Relaxed surfaces of ScSbTe3 (R-3)

Miller indices refer to the conventional cell with roughly a = 7.2 Å, c = 22.3 Å. A slab's termination, or an adsorbate's site, needn't be the most stable one. Unless it was free, the lattice is the bulk crystal's, which may come from another functional.

A (0001) slab (4 Sb, 4 Sc and 12 Te atoms), relaxed in r2SCAN+D4:
20
Lattice="7.4474 0 0 -3.7237 6.4497 0 0 0 27.888" pbc="T T F"
Sb 0 0 7.927
Te 2.664 0.072 8.84
Te 6.053 2.271 8.84
Te 2.454 4.106 8.84
Sc 0 4.3 10.415
Sc 3.724 2.15 10.655
Te 1.26 2.32 12.178
Te -2.345 4.199 12.178
Te 1.085 6.381 12.178
Sb 0 0 13.52
Sb 0 4.3 14.367
Te 2.345 0.101 15.71
Te 6.187 1.98 15.71
Te 2.639 4.368 15.71
Sc 3.724 2.15 17.233
Sc 0 0 17.473
Te 4.993 0.193 19.048
Te 1.394 2.029 19.048
Te 4.783 4.228 19.048
Sb 0 4.3 19.961
